Relaxed structures: Pm-3m SrTiO3(100) on C2/c Li3TaO4(001)

5 cells of SrTiO3(100) on 2 of Li3TaO4(001), with [02-1] along [100]; the film is strained by −3.0% and −3.4% in the plane and +2.3% along its normal. The learned potential PET-MAD placed the film on the substrate, for up to three pairs of terminations. DFT then relaxed up to 6 Å on each side of the interface, with the rest of the substrate held and the rest of the film rigid, and the same atoms of each slab alone.

The interface (60 Li, 155 O, 25 Sr, 20 Ta and 25 Ti atoms), relaxed in r2SCAN+rVV10:
285
Lattice="5.9516 5.9714 0 -5.9912 5.9714 0 0 0 53.76" pbc="T T F"
O -0.949 3.635 7.132
O -0.969 9.607 7.132
O -3.479 6.938 7.176
O 2.492 6.938 7.176
Li 0.892 2.075 7.337
Li 0.873 8.047 7.337
Li 0.328 5.115 7.413
Li -2.321 5.215 7.383
Li 3.65 5.215 7.383
Li 0.308 11.086 7.413
O -0.701 0.812 7.541
O -0.721 6.783 7.541
Ta -2.029 2.138 7.606
O -3.65 3.66 7.619
O 2.321 3.66 7.619
Ta -2.049 8.109 7.606
O -2.255 2.321 9.487
Ta 2.016 3.764 9.516
O 0.756 5.145 9.475
Li -3.846 6.714 9.457
Li 2.125 6.714 9.457
O -2.275 8.293 9.487
Ta 1.996 9.735 9.516
O 0.736 11.117 9.475
Li -0.452 0.715 9.557
O 0.841 2.291 9.611
O -2.344 5.139 9.648
O 3.627 5.139 9.648
Li -0.472 6.687 9.557
O 0.821 8.263 9.611
Li -0.775 3.753 9.701
Li -0.795 9.725 9.701
O -3.632 3.819 11.513
O 2.339 3.819 11.513
Li 0.757 1.998 11.6
Ta -2.261 5.429 11.61
Ta 3.711 5.429 11.61
O -0.824 6.645 11.554
O 5.147 6.645 11.554
Li 0.737 7.97 11.6
Li -2.291 8.23 11.553
Li 3.681 8.23 11.553
O -0.828 3.833 11.709
Li -5.246 5.319 11.719
Li 0.726 5.319 11.719
O -3.675 6.668 11.669
O 2.296 6.668 11.669
O -0.848 9.804 11.709
O 0.669 2.297 13.616
Li 2.236 3.648 13.583
O -2.173 5.127 13.573
O 3.798 5.127 13.573
O 0.65 8.268 13.616
Li 2.216 9.62 13.583
O -2.179 2.3 13.72
Ta -0.755 3.532 13.663
Li -3.76 6.976 13.671
Li 2.211 6.976 13.671
O -2.199 8.271 13.72
Ta -0.775 9.503 13.663
O 0.639 5.145 13.762
Li -0.758 6.706 13.767
Li 5.213 6.706 13.767
O 0.619 11.117 13.762
O -0.673 3.829 15.629
Li -2.239 5.22 15.625
Li 3.733 5.22 15.625
O -0.693 9.8 15.629
Ta -5.036 5.227 15.728
Ta 0.936 5.227 15.728
O -3.809 6.656 15.672
O 2.163 6.656 15.672
Li -2.519 8.221 15.72
Li 3.452 8.221 15.72
O -0.645 0.669 15.818
Li 0.829 2.236 15.808
O -3.796 3.807 15.775
O 2.175 3.807 15.775
O -0.665 6.641 15.818
Li 0.809 8.208 15.808
Li -0.844 3.74 17.698
O 0.63 5.307 17.689
O -2.21 8.14 17.732
O 3.761 8.14 17.732
Li -0.864 9.711 17.698
O 0.61 11.278 17.689
Li -3.487 3.726 17.786
Li 2.484 3.726 17.786
O -2.198 5.292 17.835
O 3.774 5.292 17.835
Ta -0.97 6.72 17.779
Ta 5.001 6.72 17.779
O 0.658 2.147 17.878
Li -3.768 6.727 17.882
Li 2.204 6.727 17.882
O 0.639 8.119 17.878
O -0.654 0.831 19.745
Li -5.248 5.242 19.74
Li 0.723 5.242 19.74
O -0.674 6.802 19.745
Ta 0.74 2.445 19.844
O 2.164 3.676 19.787
Li -2.246 4.971 19.836
Li 3.725 4.971 19.836
Ta 0.72 8.416 19.844
O 2.144 9.648 19.787
Li -2.251 2.328 19.924
O -0.685 3.679 19.891
O -3.833 6.82 19.933
O 2.139 6.82 19.933
Li -2.271 8.299 19.924
O -0.704 9.651 19.891
O 0.794 2.13 21.79
O -2.344 5.252 21.845
O 3.655 5.308 21.835
Li -0.786 6.635 21.797
Li 5.214 6.651 21.792
O 0.81 8.124 21.808
Li 2.261 3.724 21.907
Li -0.87 3.901 21.904
O 0.79 5.304 21.926
Ta -3.741 6.5 21.901
Ta 2.215 6.536 21.896
Li -0.748 9.961 21.895
O -5.172 5.282 21.976
O -2.365 8.12 21.986
Li 2.214 9.676 22.018
O 3.605 8.136 22.061
Li 0.705 2.187 23.709
Li 0.278 5.241 23.785
Li 3.973 5.272 23.837
O -0.869 3.639 23.937
O 2.285 3.649 23.899
O -3.685 6.822 23.852
O 2.324 6.772 23.868
O -0.856 9.662 23.863
O -0.859 6.798 23.979
Ta -2.061 8.219 23.97
Li 0.744 8.327 23.97
O -0.763 0.848 24.146
Ta -2.105 2.213 24.084
Li 0.585 11.156 24.115
Li -2.382 5.175 24.243
O 2.261 9.574 24.263
O 0.665 5.229 25.649
Ta 2.015 3.959 25.742
Li -0.397 6.715 25.807
Li 2.056 6.696 25.797
Li -0.747 3.909 25.881
O -2.382 8.402 25.908
O 3.599 8.13 26.035
Li -0.104 1.027 26.136
O 0.772 8.141 26.233
O -2.327 4.898 26.355
Ta 2.05 9.621 26.372
O 0.763 11.053 26.395
O 0.926 2.652 26.515
O 3.26 5.165 26.472
Li -1.119 10.098 26.677
Li -2.98 6.67 26.765
O 2.172 9.294 28.28
Sr 3.352 6.625 28.633
O 0.912 5.422 28.715
O -2.662 6.753 28.702
O -1.363 10.186 28.729
O -0.29 1.752 28.789
Sr -1.45 4.326 28.777
Sr -0.196 7.885 28.762
Sr 2.102 3.03 28.883
Sr -5.046 5.504 28.931
O 1.586 7.301 30.497
Ti -0.272 1.886 30.644
O -2.053 2.51 30.63
O -3.217 4.857 30.639
Ti 0.958 5.483 30.583
Ti -1.455 10.242 30.638
O 0.359 3.68 30.721
O 2.755 4.875 30.678
O -0.834 6.095 30.705
Ti -2.631 6.68 30.666
O 0.375 9.624 30.669
O 5.131 6.044 30.807
O -4.432 7.268 30.755
O -2.047 8.457 30.765
Ti 2.141 9.057 30.861
O -0.268 1.903 32.733
Sr 2.142 3.091 32.707
Sr -1.363 4.302 32.72
Sr -5.054 5.529 32.739
O 0.97 5.518 32.703
O -2.636 6.631 32.711
Sr 3.359 6.599 32.727
Sr -0.306 7.841 32.733
O 2.136 9.024 32.687
O -1.44 10.225 32.727
Ti -0.232 1.887 34.696
O -2.025 2.484 34.696
O 0.36 3.678 34.696
O -3.227 4.873 34.696
O 2.744 4.873 34.696
Ti 0.951 5.47 34.696
O -0.843 6.067 34.696
O 5.129 6.067 34.696
Ti -2.636 6.664 34.696
O -4.429 7.261 34.696
O 1.542 7.261 34.696
O -2.045 8.456 34.696
Ti 2.133 9.053 34.696
O 0.34 9.65 34.696
Ti -1.454 10.247 34.696
O -0.232 1.887 36.693
Sr 2.153 3.081 36.693
Sr -1.434 4.276 36.693
Sr -5.021 5.47 36.693
O 0.951 5.47 36.693
O -2.636 6.664 36.693
Sr 3.335 6.664 36.693
Sr -0.252 7.859 36.693
O 2.133 9.053 36.693
O -1.454 10.247 36.693
Ti -0.232 1.887 38.689
O -2.025 2.484 38.689
O 0.36 3.678 38.689
O -3.227 4.873 38.689
O 2.744 4.873 38.689
Ti 0.951 5.47 38.689
O -0.843 6.067 38.689
O 5.129 6.067 38.689
Ti -2.636 6.664 38.689
O -4.429 7.261 38.689
O 1.542 7.261 38.689
O -2.045 8.456 38.689
Ti 2.133 9.053 38.689
O 0.34 9.65 38.689
Ti -1.454 10.247 38.689
O -0.232 1.887 40.685
Sr 2.153 3.081 40.685
Sr -1.434 4.276 40.685
Sr -5.021 5.47 40.685
O 0.951 5.47 40.685
O -2.636 6.664 40.685
Sr 3.335 6.664 40.685
Sr -0.252 7.859 40.685
O 2.133 9.053 40.685
O -1.454 10.247 40.685
Ti -0.239 1.886 42.65
Ti 0.943 5.469 42.65
Ti -2.643 6.663 42.65
Ti 2.126 9.052 42.65
Ti -1.461 10.246 42.65
O -2.02 2.486 42.671
O 0.371 3.676 42.672
O -3.216 4.871 42.672
O 2.749 4.875 42.671
O -0.838 6.069 42.671
O 5.14 6.065 42.672
O -4.425 7.264 42.671
O 1.553 7.259 42.672
O -2.034 8.454 42.672
O 0.345 9.652 42.671
O -0.229 1.887 44.656
Sr 2.15 3.083 44.741
Sr -1.437 4.277 44.741
Sr -5.024 5.471 44.741
O 0.953 5.47 44.656
O -2.633 6.664 44.656
Sr 3.332 6.665 44.741
Sr -0.255 7.86 44.741
O 2.136 9.053 44.656
O -1.451 10.247 44.656
Ti -0.237 1.889 46.531
Ti 0.946 5.472 46.531
Ti -2.641 6.666 46.531
Ti 2.128 9.055 46.531
Ti -1.459 10.249 46.531
O -2.019 2.483 46.636
O 2.75 4.871 46.636
O -0.836 6.066 46.636
O -4.423 7.26 46.636
O 0.346 9.648 46.636
O 0.37 3.676 46.664
O -3.217 4.871 46.664
O 5.139 6.065 46.664
O 1.552 7.259 46.664
O -2.035 8.454 46.664

The strained slab of Pm-3m SrTiO3(100) alone (75 O, 25 Sr and 25 Ti atoms), relaxed in r2SCAN+rVV10:
125
Lattice="5.9516 5.9714 0 -5.9912 5.9714 0 0 0 32" pbc="T T F"
O -0.226 1.893 7.025
O 0.957 5.476 7.025
O -2.63 6.67 7.025
O 2.139 9.058 7.025
O -1.448 10.252 7.025
Sr 2.157 3.089 7.192
Sr -1.43 4.283 7.192
Sr -5.017 5.477 7.192
Sr 3.339 6.672 7.192
Sr -0.248 7.866 7.192
Ti -0.228 1.894 8.979
O -2.019 2.49 9.018
O 0.367 3.684 9.019
O -3.22 4.878 9.019
O 2.75 4.878 9.018
Ti 0.955 5.476 8.979
O -0.837 6.073 9.018
O 5.136 6.072 9.019
Ti -2.632 6.671 8.979
O -4.424 7.267 9.018
O 1.549 7.267 9.019
O -2.038 8.461 9.019
Ti 2.137 9.059 8.979
O 0.345 9.655 9.018
Ti -1.45 10.254 8.979
O -0.226 1.893 11.016
Sr 2.158 3.088 11.046
Sr -1.429 4.282 11.046
Sr -5.016 5.476 11.046
O 0.956 5.476 11.016
O -2.63 6.67 11.016
Sr 3.34 6.671 11.046
Sr -0.247 7.865 11.046
O 2.139 9.059 11.016
O -1.448 10.253 11.016
Ti -0.226 1.893 12.999
O -2.02 2.49 12.999
O 0.365 3.685 12.999
O -3.222 4.879 12.999
O 2.749 4.879 12.999
Ti 0.956 5.476 12.999
O -0.837 6.073 12.999
O 5.134 6.073 12.999
Ti -2.631 6.67 12.999
O -4.424 7.268 12.999
O 1.547 7.268 12.999
O -2.039 8.462 12.999
Ti 2.139 9.059 12.999
O 0.345 9.656 12.999
Ti -1.448 10.253 12.999
O -0.226 1.893 14.996
Sr 2.158 3.088 14.996
Sr -1.429 4.282 14.996
Sr -5.015 5.476 14.996
O 0.956 5.476 14.996
O -2.631 6.67 14.996
Sr 3.341 6.67 14.996
Sr -0.246 7.865 14.996
O 2.139 9.059 14.996
O -1.448 10.253 14.996
Ti -0.226 1.893 16.992
O -2.02 2.49 16.992
O 0.365 3.685 16.992
O -3.222 4.879 16.992
O 2.749 4.879 16.992
Ti 0.956 5.476 16.992
O -0.837 6.073 16.992
O 5.134 6.073 16.992
Ti -2.631 6.67 16.992
O -4.424 7.268 16.992
O 1.547 7.268 16.992
O -2.039 8.462 16.992
Ti 2.139 9.059 16.992
O 0.345 9.656 16.992
Ti -1.448 10.253 16.992
O -0.226 1.893 18.988
Sr 2.158 3.088 18.988
Sr -1.429 4.282 18.988
Sr -5.015 5.476 18.988
O 0.956 5.476 18.988
O -2.631 6.67 18.988
Sr 3.341 6.67 18.988
Sr -0.246 7.865 18.988
O 2.139 9.059 18.988
O -1.448 10.253 18.988
Ti -0.234 1.893 20.953
O -2.015 2.493 20.974
O 0.376 3.683 20.975
O -3.211 4.877 20.975
O 2.754 4.881 20.974
Ti 0.949 5.475 20.953
O -0.832 6.075 20.974
O 5.145 6.071 20.975
Ti -2.638 6.67 20.953
O -4.419 7.27 20.974
O 1.558 7.265 20.975
O -2.028 8.46 20.975
Ti 2.131 9.058 20.953
O 0.35 9.658 20.974
Ti -1.456 10.252 20.953
O -0.224 1.893 22.959
Sr 2.155 3.089 23.044
Sr -1.432 4.283 23.044
Sr -5.018 5.477 23.044
O 0.959 5.476 22.959
O -2.628 6.67 22.959
Sr 3.338 6.672 23.044
Sr -0.249 7.866 23.044
O 2.141 9.059 22.959
O -1.446 10.253 22.959
Ti -0.231 1.895 24.834
Ti 0.951 5.478 24.834
Ti -2.636 6.672 24.834
Ti 2.133 9.061 24.834
Ti -1.453 10.255 24.834
O -2.013 2.489 24.94
O 2.756 4.878 24.94
O -0.831 6.072 24.94
O -4.418 7.266 24.94
O 0.351 9.655 24.94
O 0.375 3.683 24.968
O -3.212 4.877 24.968
O 5.144 6.071 24.968
O 1.558 7.265 24.968
O -2.029 8.46 24.968
